Relaxed structures: Fddd TiSi2(111) on Fm-3m Au(100)

3 cells of TiSi2(111) on 8 of Au(100), with [01-1] along [011]; the film is strained by +2.4% and −2.1% in the plane and +0.4% along its normal. The learned potential PET-MAD placed the film on the substrate, for up to three pairs of terminations. DFT then relaxed up to 6 Å on each side of the interface, with the rest of the substrate held and the rest of the film rigid, and the same atoms of each slab alone.

The interface (48 Au, 48 Si and 24 Ti atoms), relaxed in r2SCAN+rVV10:
120
Lattice="-5.8147 0 0 -2.9074 -11.6294 0 0 0 40.32" pbc="T T F"
Au -7.266 -10.182 7.235
Au -4.358 -10.182 7.235
Au -7.266 -7.274 7.235
Au -4.358 -7.274 7.235
Au -4.358 -4.367 7.235
Au -1.451 -4.367 7.235
Au -4.358 -1.46 7.235
Au -1.451 -1.46 7.235
Au -5.814 -8.729 9.272
Au -2.906 -8.729 9.272
Au -5.814 -5.822 9.272
Au -2.906 -5.822 9.272
Au -5.814 -2.915 9.272
Au -2.906 -2.915 9.272
Au -5.814 -0.007 9.272
Au -2.906 -0.007 9.272
Au -7.262 -10.173 11.339
Au -4.354 -10.173 11.339
Au -7.262 -7.265 11.339
Au -4.354 -7.265 11.339
Au -4.354 -4.358 11.339
Au -1.447 -4.358 11.339
Au -4.354 -1.451 11.339
Au -1.447 -1.451 11.339
Au -5.836 -11.572 13.369
Au -2.915 -11.6 13.404
Au -5.797 -8.721 13.382
Au -2.899 -8.724 13.384
Au -5.821 -5.794 13.381
Au -2.89 -5.801 13.402
Au -5.815 -2.897 13.396
Au -2.917 -2.908 13.363
Au -1.542 -1.423 15.3
Au -4.383 -7.293 15.371
Au -4.303 -4.363 15.413
Au -7.235 -10.088 15.451
Au -7.331 -7.242 15.463
Au -1.418 -4.387 15.529
Au -4.42 -1.372 15.461
Au -4.242 -10.122 15.609
Au -2.884 -2.635 17.447
Au -5.841 -11.378 17.548
Au -5.883 -8.51 17.506
Au -0.377 -0.785 17.638
Au -4.158 -5.886 17.739
Au -5.592 -3.467 17.691
Au -2.635 -9.64 18.026
Au -7.102 -5.934 17.965
Si -4.073 -7.936 18.991
Si -1.742 -3.838 19.221
Si -4.546 -0.11 19.271
Si -4.063 -3.613 19.793
Si -6.94 -7.518 19.897
Si -4.079 -11.412 19.96
Ti -5.973 -9.832 20.115
Ti -3.025 -5.905 20.263
Ti -5.979 -2.075 20.25
Ti -2.988 -9.11 20.992
Ti -5.925 -5.169 21.01
Ti -3.032 -1.357 21.046
Si -4.944 -7.512 21.372
Si -7.892 -11.425 21.576
Si -2.069 -3.655 21.578
Si -4.986 -10.654 22.347
Si -2.026 -6.785 22.351
Si -4.956 -2.912 22.368
Si -6.837 -9.056 22.639
Si -3.948 -5.186 22.644
Si -1.05 -1.313 22.671
Si -3.89 -8.322 23.543
Si -6.795 -4.456 23.603
Si -3.879 -0.574 23.611
Ti -2.969 -10.657 23.902
Ti -5.856 -6.787 23.896
Ti -2.966 -2.906 23.927
Ti -5.812 -9.919 24.821
Ti -2.905 -6.042 24.821
Ti -5.812 -2.166 24.821
Si -7.775 -8.375 25.154
Si -4.868 -4.498 25.154
Si -1.96 -0.622 25.154
Si -7.755 -11.494 26.07
Si -4.848 -7.617 26.07
Si -1.941 -3.741 26.07
Si -3.832 -9.892 26.384
Si -6.739 -6.016 26.384
Si -3.832 -2.139 26.384
Si -6.718 -9.136 27.296
Si -3.81 -5.259 27.296
Si -0.903 -1.383 27.296
Ti -5.775 -11.469 27.632
Ti -2.868 -7.592 27.632
Ti -5.775 -3.716 27.632
Ti -2.796 -10.731 28.525
Ti -5.704 -6.854 28.525
Ti -2.796 -2.978 28.525
Si -4.819 -9.196 28.846
Si -1.912 -5.32 28.846
Si -4.819 -1.443 28.846
Si -7.627 -8.443 29.801
Si -4.72 -4.567 29.801
Si -1.812 -0.69 29.801
Si -6.615 -10.735 30.112
Si -3.708 -6.859 30.112
Si -0.8 -2.982 30.112
Si -3.655 -9.963 30.811
Si -6.563 -6.086 30.811
Si -3.655 -2.21 30.811
Ti -5.647 -8.456 31.443
Ti -2.74 -4.58 31.443
Ti -5.647 -0.703 31.443
Ti -2.663 -7.765 32.228
Ti -5.57 -3.889 32.228
Ti -2.663 -0.012 32.228
Si -7.41 -10.051 32.6
Si -4.502 -6.174 32.6
Si -1.595 -2.298 32.6
Si -3.921 -9.926 33.135
Si -6.828 -6.049 33.135
Si -3.921 -2.173 33.135

The strained slab of Fddd TiSi2(111) alone (48 Si and 24 Ti atoms), relaxed in r2SCAN+rVV10:
72
Lattice="-5.8147 0 0 -2.9074 -11.6294 0 0 0 26.88" pbc="T T F"
Si -7.655 -11.497 6.463
Si -4.747 -7.621 6.463
Si -1.84 -3.744 6.463
Si -4.146 -11.354 7.089
Si -7.054 -7.477 7.089
Si -4.146 -3.601 7.089
Ti -6.013 -9.777 7.402
Ti -3.106 -5.901 7.402
Ti -6.013 -2.025 7.402
Ti -3.047 -9.078 8.194
Ti -5.955 -5.202 8.194
Ti -3.047 -1.325 8.195
Si -7.899 -11.395 8.8
Si -4.991 -7.519 8.801
Si -2.084 -3.642 8.8
Si -4.976 -10.661 9.536
Si -2.069 -6.784 9.536
Si -4.976 -2.908 9.536
Si -6.878 -9.057 9.851
Si -3.971 -5.181 9.851
Si -1.063 -1.304 9.851
Si -3.898 -8.335 10.812
Si -6.805 -4.459 10.812
Si -3.898 -0.583 10.812
Ti -2.99 -10.672 11.118
Ti -5.897 -6.796 11.118
Ti -2.99 -2.92 11.118
Ti -5.831 -9.918 12.036
Ti -2.924 -6.041 12.036
Ti -5.831 -2.165 12.036
Si -7.794 -8.373 12.369
Si -4.887 -4.497 12.369
Si -1.98 -0.621 12.369
Si -7.774 -11.493 13.285
Si -4.867 -7.616 13.285
Si -1.96 -3.74 13.285
Si -3.851 -9.891 13.599
Si -6.758 -6.015 13.599
Si -3.851 -2.138 13.599
Si -6.737 -9.135 14.511
Si -3.829 -5.258 14.511
Si -0.922 -1.382 14.511
Ti -5.794 -11.467 14.847
Ti -2.887 -7.591 14.847
Ti -5.794 -3.715 14.847
Ti -2.815 -10.73 15.741
Ti -5.723 -6.853 15.741
Ti -2.815 -2.977 15.741
Si -4.838 -9.195 16.062
Si -1.931 -5.319 16.062
Si -4.838 -1.442 16.062
Si -7.646 -8.442 17.017
Si -4.739 -4.566 17.017
Si -1.832 -0.689 17.017
Si -6.634 -10.734 17.328
Si -3.727 -6.858 17.328
Si -0.82 -2.981 17.328
Si -3.674 -9.961 18.026
Si -6.582 -6.085 18.026
Si -3.674 -2.208 18.026
Ti -5.666 -8.455 18.658
Ti -2.759 -4.579 18.658
Ti -5.666 -0.702 18.658
Ti -2.682 -7.764 19.444
Ti -5.59 -3.888 19.444
Ti -2.682 -0.011 19.444
Si -7.429 -10.05 19.815
Si -4.521 -6.173 19.815
Si -1.614 -2.297 19.815
Si -3.94 -9.925 20.35
Si -6.847 -6.048 20.35
Si -3.94 -2.172 20.35
